Relaxed crystal structures

Hf2ReMn (Fm-3m), relaxed in PBEsol:
{"group": "Fm-3m", "cell": {"a": 6.396}, "sites": [["Hf", "8c", 0.25, 0.25, 0.25], ["Re", "4b", 0.5, 0.5, 0.5], ["Mn", "4a", 0, 0, 0]]}
